Relaxed structures: amorphous Y40Al30Si30 oxide

A learned potential made each cell by melting and quenching, and DFT then relaxed it at 0 K.

A cell of the glass, with its volume free (Al11O61Si11Y15), relaxed in r2SCAN+rVV10:
98
Lattice="10.7969 0 0 0 10.7969 0 0 0 10.7969" pbc="T T T"
O 8.141 9.916 0.032
O 4.515 6.956 0.167
Y 5.769 5.229 0.275
O 9.392 7.068 0.278
Si 3.468 0.555 0.512
O 0.067 9.582 0.452
Al 0.071 6.225 0.642
O 0.4 1.961 0.674
O 3.845 2.113 0.67
O 10.664 4.481 0.776
O 4.578 10.286 1.012
Y 2.166 8.383 1.104
O 2.158 0.078 1.33
Al 0.381 0.267 1.345
O 7.853 1.482 1.329
O 7.524 5.734 1.418
Si 0.535 3.277 1.654
Y 9.032 8.754 1.666
O 0.562 7.102 2.038
O 1.938 3.644 2.29
O 4.833 4.759 2.326
O 3.254 6.98 2.604
Al 5.365 10.404 2.576
O 6.979 9.772 2.718
Y 3.889 2.85 2.766
O 10.268 2.917 2.833
O 10.089 10.746 2.758
Al 7.359 6.112 3.09
Si 4.366 6.041 3.243
Y 8.119 1.047 3.34
O 1.759 9.031 3.284
O 5.384 1.184 3.37
O 5.763 6.802 3.58
O 8.426 7.473 3.568
O 4.457 9.508 3.918
Y 1.468 6.742 3.988
Si 10.448 3.499 4.339
O 10.522 5.143 4.304
Si 2.866 9.403 4.406
O 7.824 5.298 4.583
O 3.536 5.427 4.58
Y 6.645 8.689 4.72
O 9.133 2.694 4.937
Al 9.372 6.472 4.858
Y 10.646 9.956 4.917
O 8.378 10.202 4.899
O 2.424 0.063 4.972
O 4.094 2.927 4.956
O 10.621 7.793 4.995
O 0.96 2.95 5.096
O 2.634 8.2 5.512
Y 4.455 0.868 5.65
Si 3.982 4.317 5.788
Al 7.063 5.36 6.2
O 6.157 10.318 6.23
O 5.391 4.78 6.358
O 6.851 7.136 6.478
O 9.307 6.14 6.602
Al 8.907 2.771 6.667
Al 8.086 10.566 6.652
Al 1.311 3.028 6.796
O 2.802 4.071 6.891
O 9.877 10.461 6.895
O 7.847 1.459 7.136
O 7.826 4.067 7.119
O 3.475 10.18 7.379
O 10.462 3.061 7.491
Y 1.919 8.254 7.629
O 2.06 1.68 7.674
O 4.914 1.741 7.701
O 1.048 5.985 7.662
Si 10.218 6.38 7.879
Al 6.901 7.715 8.146
O 7.673 9.355 8.062
O 10.48 7.931 8.222
Si 2.408 0.219 8.255
Y 5.556 10.47 8.427
O 1.134 10.131 8.509
Y 6.692 2.917 8.577
O 3.301 6.397 8.613
O 5.247 8.22 8.618
Y 3.51 2.82 9.142
Si 1.892 5.627 9.062
Y 9.791 9.826 9.09
O 9.815 5.465 9.151
O 1.718 4.069 9.388
O 7.146 6.548 9.415
O 5.097 4.067 9.472
Si 4.104 7.551 9.556
O 3.258 0.545 9.659
O 9.107 1.222 9.735
Y 10.058 3.216 9.719
O 2.949 8.661 9.735
O 6.495 1.028 9.87
O 7.972 4.009 10.162
Al 8.409 5.771 10.343
O 1.422 6.513 10.349
Si 7.861 0.727 10.713

A cell of the glass, with its volume free (Al11O61Si11Y15), relaxed in r2SCAN+rVV10:
98
Lattice="10.7523 0 0 0 10.7523 0 0 0 10.7523" pbc="T T T"
Al 0.757 1.174 0.087
O 7.348 9.344 0.079
O 5.592 5.153 0.288
O 1.81 7.43 0.274
O 4.683 9.89 0.323
Al 0.546 6.1 0.645
O 3.37 2.773 0.77
O 1.872 4.903 0.753
O 0.222 9.399 0.84
O 9.858 4.91 1.008
Si 5.967 9.196 0.977
Y 3.714 6.671 1.132
Y 9.055 10.284 1.188
O 5.93 2.326 1.283
Al 7.619 2.628 1.26
O 5.756 7.631 1.332
O 0.706 1.564 1.764
Al 1.308 8.442 1.86
O 8.443 1.37 2.13
O 0.381 6.971 2.267
O 7.786 3.938 2.441
O 2.987 8.383 2.384
O 6.371 9.876 2.417
Si 9.281 4.629 2.501
Y 6.557 5.96 2.542
Y 4.392 2.448 2.866
O 4.483 5.737 2.987
Si 0.517 2.247 3.17
O 8.803 5.994 3.186
O 8.802 9.243 3.169
O 10.192 3.496 3.265
O 0.843 9.443 3.663
Si 7.278 9.409 3.68
O 4.225 0.569 3.799
O 1.93 2.643 3.812
Y 10.039 7.58 4.097
O 10.529 1.138 4.182
O 6.858 7.895 4.174
Y 8.22 1.81 4.269
Y 3.197 9.478 4.286
O 6.178 2.203 4.414
O 4.195 3.729 4.731
O 2.273 5.323 4.761
Al 4.162 5.63 4.772
Si 0.424 10.505 4.839
O 7.135 10.578 4.777
O 6.277 5.634 4.987
Al 5.454 0.539 5.13
Al 2.451 3.64 5.139
O 3.526 7.413 5.344
Si 7.144 6.933 5.534
O 1.747 0.118 5.678
O 9.927 9.88 5.719
O 8.712 6.729 5.786
O 0.574 7.512 5.816
O 4.687 9.804 5.83
Al 2.019 6.628 5.859
O 10.635 4.521 6.036
O 8.265 3.094 6.164
Y 5.931 3.681 6.256
O 5.537 1.418 6.73
O 4.303 5.315 6.697
Si 9.729 3.491 6.822
O 6.58 7.64 6.843
O 2.43 3.232 6.858
O 10.404 2.077 7.278
Y 4.459 8.141 7.307
Y 10.321 6.256 7.437
Si 9.766 9.813 7.366
O 1.896 6.109 7.569
Y 1.741 1.28 7.734
Al 2.991 4.727 7.716
O 8.399 10.506 7.861
O 0.376 10.355 8.014
O 9.654 8.329 8.105
Si 5.526 0.662 8.169
O 9.339 4.205 8.296
O 5.684 9.83 8.365
O 6.059 4.411 8.565
O 3.004 8.997 8.733
O 4.028 1.016 8.833
Y 7.401 8.463 8.775
Y 8.706 1.804 8.869
O 6.538 1.509 9.11
O 5.444 7.097 9.189
O 3.259 4.177 9.365
Y 0.958 8.776 9.53
Si 6.179 5.702 9.581
O 7.777 6.128 9.73
O 10.486 6.156 9.766
Al 3.585 10.28 9.795
O 1.19 2.672 9.939
Al 9.094 4.9 10.013
O 1.952 0.096 10.158
Y 5.182 2.99 10.151
O 9.865 0.812 10.337
O 8.195 3.325 10.499
Si 2.327 3.629 10.627

A cell of the glass, with its volume free (Al11O61Si11Y15), relaxed in r2SCAN+rVV10:
98
Lattice="10.7356 0 0 0 10.7356 0 0 0 10.7356" pbc="T T T"
O 9.697 7.895 0.313
O 2.835 10.501 0.277
Si 9.623 6.274 0.502
O 6.412 3.957 0.588
O 0.373 5.604 0.579
O 8.817 1.404 0.851
Si 10.281 2.087 0.867
O 2.929 5.391 0.881
Y 0.757 9.218 0.863
Si 7.429 0.61 0.953
Al 5.194 2.692 1.057
O 0.73 1.083 1.308
O 4.953 9.902 1.379
O 7.656 9.897 1.617
Si 1.571 5.669 1.665
Y 5.029 5.65 1.698
O 6.445 1.583 1.809
Si 3.519 10.583 1.761
O 10.014 3.294 1.928
O 8.919 5.888 1.946
O 6.691 7.375 1.914
O 1.596 7.246 2.15
Al 6.176 9.032 2.268
O 4.529 3.605 2.415
Y 7.78 3.345 2.58
O 2.571 9.472 2.603
O 3.341 1.079 2.765
O 10.626 9.451 2.806
Si 7.715 6.51 2.859
O 1.394 4.765 2.995
O 4.176 7.392 3.056
Si 2.67 7.929 3.194
O 6.839 5.205 3.284
Y 1.034 0.419 3.536
Al 0.057 3.711 3.452
O 9.467 1.086 3.724
Y 8.756 9.73 3.695
O 6.401 9.599 3.878
O 8.299 7.436 4.044
O 1.018 2.495 4.234
Y 3.205 3.301 4.193
O 9.41 4.072 4.429
O 7.125 2.468 4.572
O 2.18 7.819 4.717
O 4.066 5.08 5.036
Al 8.674 1.807 5.099
Y 5.74 0.338 5.297
O 1.795 0.554 5.639
O 4.529 2.195 5.733
Y 6.015 4.221 5.708
O 6.303 6.462 5.702
Y 4.287 7.18 5.702
O 10.04 9.474 5.732
O 7.988 0.226 5.79
Al 7.933 6.992 5.779
O 4.234 9.677 5.989
Al 0.918 2.023 6.147
O 9.522 6.243 6.083
Al 9.411 4.441 6.226
Y 0.526 7.576 6.2
O 9.812 2.369 6.318
O 1.888 3.54 6.271
Si 8.781 9.816 6.691
Al 2.843 10.426 6.738
O 7.909 8.445 6.788
O 7.828 4.335 6.896
O 1.761 6.026 7.326
Al 4.67 2.105 7.523
O 1.891 9.131 7.466
Si 1.476 4.436 7.552
O 6.007 0.887 7.741
O 10.551 4.263 7.715
O 0.809 1.699 7.918
O 5.336 3.66 7.916
O 4.279 7.199 7.972
O 3.432 0.832 8.071
O 10.406 8.136 8.205
O 8.691 10.363 8.22
Al 10.097 2.594 8.386
O 6.849 6.491 8.487
Al 7.546 0.92 8.603
O 8.382 2.418 8.77
Si 0.972 8.928 8.799
O 2.235 4 8.921
Si 5.525 7.246 9.01
Y 7.135 4.352 9.066
Y 8.387 7.965 9.134
Y 2.858 6.106 9.443
O 6.077 8.726 9.41
O 0.598 10.257 9.626
Y 4.8 10.546 9.702
Y 1.976 1.611 9.787
O 1.742 7.956 9.879
O 8.767 5.755 9.996
O 10.674 2.635 10.14
O 6.879 0.474 10.181
O 4.927 6.446 10.307
O 4.309 1.877 10.529

A cell of the glass, with its volume free (Al11O63Si12Y15), relaxed in r2SCAN+rVV10:
101
Lattice="10.7553 0 0 0 10.7553 0 0 0 10.7553" pbc="T T T"
Al 3.429 2.883 0.012
O 1.957 4.025 0.01
O 8.351 4.7 0.126
O 4.991 5.749 0.108
O 1.273 6.584 0.181
Y 7.102 6.718 0.2
Y 3.586 7.458 0.256
Y 10.466 8.114 0.286
O 1.295 9.699 0.406
O 7.379 10.359 0.381
O 5.698 8.433 0.472
O 2.561 1.559 0.719
Y 0.603 2.412 0.999
O 4.45 3.339 1.388
O 9.219 0.763 1.537
O 7.169 2.617 1.509
Si 7.741 4.105 1.521
O 8.751 7.257 1.472
Al 6.318 9.681 1.604
Al 5.57 1.888 1.68
O 5.078 0.145 1.776
Al 4.871 4.986 1.864
O 6.619 5.205 1.987
Y 2.812 10.588 2.032
O 3.601 6.156 2.294
O 3.52 8.541 2.268
O 10.122 9.175 2.382
O 0.723 0.816 2.63
O 0.628 3.96 2.648
Si 10.056 0.007 2.688
O 8.78 4.229 2.762
Al 8.715 8.197 2.907
O 7.154 9.048 3.011
Si 4.021 7.492 3.44
O 5.293 1.906 3.614
Si 10.121 4.29 3.582
O 5.611 7.08 3.735
O 4.608 4.45 3.846
Y 2.206 5.046 3.951
O 2.647 2.797 4.052
O 9.61 0.15 4.234
O 10.518 5.747 4.23
Si 4.243 2.913 4.336
O 2.559 10.663 4.272
O 2.979 6.975 4.583
O 8.879 7.706 4.562
O 4.547 8.999 4.584
Al 6.335 8.624 4.667
Y 0.996 1.441 4.825
O 10.071 3.172 4.781
Y 6.159 5.403 5.232
Si 9.871 6.742 5.448
Si 3.426 9.882 5.398
O 7.105 10.077 5.41
O 7.208 3.467 5.62
Al 8.805 10.396 5.744
Y 6.209 1.326 5.849
O 4.456 2.776 5.94
Al 8.802 2.983 6.021
O 1.652 5.064 6.142
O 6.53 7.546 6.14
O 0.345 7.551 6.123
O 4.251 0.144 6.322
O 0.585 0.069 6.39
O 2.475 8.997 6.369
O 8.62 1.269 6.453
O 9.028 5.819 6.465
O 4.652 5.612 6.696
Y 2.84 6.852 6.848
Al 0.688 9.134 6.879
O 1.31 2.498 7.004
O 9.485 9.398 7.083
Al 0.671 4.119 7.212
O 9.726 3.437 7.46
Y 3.297 1.709 7.598
Si 6.234 7.667 7.728
O 5.696 1.22 8.066
Y 10.418 1.229 8.114
O 4.739 7.994 8.224
O 7.094 8.935 8.391
Y 8.753 5.108 8.645
O 6.792 6.337 8.551
Al 8.836 8.855 8.612
Y 4.928 4.971 8.733
O 1.076 8.85 8.663
O 6.737 3.623 8.842
O 0.439 4.977 8.807
O 1.764 0.613 8.923
O 3.784 3.16 9.084
O 2.862 5.985 9.051
Si 6.44 2.096 9.257
O 7.846 1.286 9.435
O 9.119 7.312 9.423
Si 1.886 9.924 9.64
Y 5.546 10.077 9.553
O 9.48 10.012 9.808
Si 1.6 5.372 9.897
O 3.455 9.574 9.959
O 10.053 1.679 10.237
O 5.448 1.654 10.502
Si 8.744 0.543 10.658

A cell of the glass, with its volume free (Al12O61Si11Y14), relaxed in r2SCAN+rVV10:
98
Lattice="10.805 0 0 0 10.805 0 0 0 10.805" pbc="T T T"
Y 4.875 8.62 0.089
O 9.455 0.488 0.221
Si 2.719 0.747 0.179
O 8.103 2.873 0.151
O 5.274 6.288 0.203
Si 0.731 4.418 0.42
Y 6.072 1.474 0.467
Al 9.67 2.197 0.527
O 5.156 3.565 0.863
O 3.827 1.395 1.115
O 1.384 0.531 1.157
O 1.983 3.778 1.164
Y 1.456 8.942 1.162
O 10.238 4.569 1.403
O 9.861 8.464 1.441
Al 5.313 5.169 1.551
O 3.42 8.159 1.587
O 6.588 8.564 1.867
O 10.277 2.134 2.223
Y 8.119 6.855 2.277
O 3.83 5.338 2.431
O 6.215 0.496 2.46
Si 0.652 1.05 2.524
O 6.744 5.279 2.522
O 1.261 7.186 2.453
Y 3.435 3.102 2.677
Al 3.022 6.853 2.672
Si 9.754 9.3 2.833
Si 6.814 9.852 2.794
O 8.415 10.154 2.992
O 0.212 10.331 3.027
Al 10.43 4.142 3.146
O 1.708 1.687 3.509
O 9.464 5.636 3.607
Al 0.191 6.672 3.747
O 1.09 5.026 3.826
O 9.804 8.156 3.975
O 3.472 7.428 4.252
O 4.193 1.574 4.398
O 6.302 9.652 4.376
O 7.561 2.788 4.463
O 7.171 7.173 4.603
O 10.471 3.289 4.749
Y 6.894 4.941 4.695
Y 6.168 1.171 4.817
O 4.93 4.403 4.93
O 0.974 7.418 5.22
Al 8.971 2.808 5.478
Al 1.066 4.343 5.488
Si 2.569 7.174 5.512
Si 6.807 8.477 5.462
Y 2.449 1.188 5.555
O 2.402 3.257 5.817
O 2.511 5.61 6.037
O 9.204 1.227 6.143
Al 3.868 4.312 6.289
O 8.065 9.152 6.279
Y 10.139 8.373 6.366
O 8.481 4.245 6.452
O 5.672 8.347 6.61
O 0.566 10.41 6.65
O 3.051 8.01 6.809
O 0.194 5.019 6.906
O 6.105 0.713 7.103
Si 10.346 0.794 7.177
O 4.588 2.955 7.255
O 3.524 0.432 7.414
Si 9.447 5.149 7.393
O 9.04 6.727 7.477
O 0.481 2.048 7.561
O 4.352 5.642 7.739
Si 4.797 1.421 7.791
Al 4.642 7.443 7.778
O 0.613 7.799 8.13
Y 2.047 6.115 8.328
Y 7.007 9.716 8.293
Y 2.177 9.564 8.445
O 9.533 0.178 8.456
O 2.371 4.01 8.878
Al 1.278 2.671 8.981
O 9.43 4.726 8.965
O 6.106 7.729 8.965
O 6.66 4.691 9.233
O 3.486 7.865 9.162
O 5.006 1.812 9.36
Y 4.549 3.965 9.425
O 2.133 1.305 9.603
O 8.696 8.981 9.631
Y 9.919 7.137 9.676
Al 6.567 6.327 9.853
Si 9.745 10.196 9.903
O 0.405 9.49 10.028
Al 8.155 4.386 10.106
O 6.112 10.342 10.174
O 0.133 3.057 10.324
O 0.859 5.816 10.353
O 3.055 10.011 10.568
O 8.108 6.149 10.778

A cell of the glass, with its volume free (Al11O61Si11Y15), relaxed in r2SCAN+rVV10:
98
Lattice="10.7242 0 0 0 10.7242 0 0 0 10.7242" pbc="T T T"
Si 7.664 0.486 0.104
Si 2.427 7.088 0.206
O 6.351 7.13 0.245
O 9.205 0.757 0.471
Y 8.514 7.711 0.46
O 5.053 4.197 0.58
O 2.756 0.361 0.77
O 1.339 3.219 0.79
O 7.355 9.748 0.801
Y 0.381 10.237 0.838
O 6.768 1.579 0.943
Al 5.657 5.766 1.138
O 2.451 8.445 1.118
Y 3.435 2.634 1.177
O 9.54 5.87 1.215
Al 3.732 9.694 1.234
O 2.089 5.898 1.258
Si 8.4 4.769 1.523
O 9.954 8.614 2.05
O 9.189 3.553 2.211
O 7.053 5.282 2.222
Al 6.619 9.335 2.333
Y 0.542 4.535 2.375
O 10.655 0.864 2.53
O 4.67 6.452 2.458
Y 8.459 1.551 2.59
O 4.934 9.844 2.569
Al 3.14 5.708 2.684
O 2.884 4.015 2.93
O 7.463 7.908 2.914
O 3.951 1.632 2.965
Al 9.221 7.852 3.443
Al 5.376 0.779 3.513
O 6.505 2.255 3.649
O 7.096 10.538 3.6
O 9.637 6.126 3.904
O 2.076 6.314 3.934
Si 0.212 1.423 4.01
O 0.73 2.966 3.97
Y 6.008 6.615 4.282
Y 2.83 2.483 4.594
O 1.379 0.597 4.745
O 9.458 1.296 4.709
Si 6.598 3.372 4.826
O 8.189 3.868 4.831
O 5.496 4.516 4.76
O 9.198 8.902 4.914
O 4.678 0.613 5.153
Si 8.936 5.319 5.15
Al 7.64 9.786 5.161
Si 2.561 6.92 5.33
O 4.197 7.038 5.526
O 2.152 8.48 5.492
O 7.722 6.273 5.629
O 6.362 8.651 5.636
Y 0.379 9.629 5.979
O 6.514 2.521 6.242
Y 4.219 9.31 6.167
O 9.935 4.996 6.34
Al 5.101 1.556 6.55
O 7.734 0.059 6.608
O 2.175 5.993 6.609
Y 8.963 2.104 6.735
O 3.629 2.545 6.857
O 0.486 2.555 7.014
O 2.126 0.17 7.242
O 10.252 0.289 7.475
Y 7.763 7.4 7.507
O 0.06 7.937 7.609
O 5.176 0.275 7.722
Si 0.897 1.156 7.728
Y 0.491 5.566 7.878
Y 4.049 6.24 7.95
O 4.119 8.529 8.141
Al 6.829 10.481 8.081
O 8.001 3.532 8.343
Si 3.6 3.222 8.367
O 4.869 4.205 8.355
O 6.026 6.693 8.36
O 2.235 4.037 8.787
O 8.93 6.111 8.944
O 6.965 8.953 8.858
Si 0.429 8.389 9.131
Y 3.313 10.612 9.225
O 7.306 0.915 9.296
O 1.196 1.48 9.311
Si 8.796 4.535 9.309
O 10.348 4.075 9.434
O 3.994 2.134 9.537
O 1.448 9.542 9.515
Al 5.456 8.062 9.614
Al 1.02 3.127 9.841
Y 6.211 3.054 9.829
O 1.198 7.007 9.758
O 9.857 8.814 9.979
O 3.816 6.797 10.14
O 4.724 9.453 10.533
O 7.927 4.306 10.705
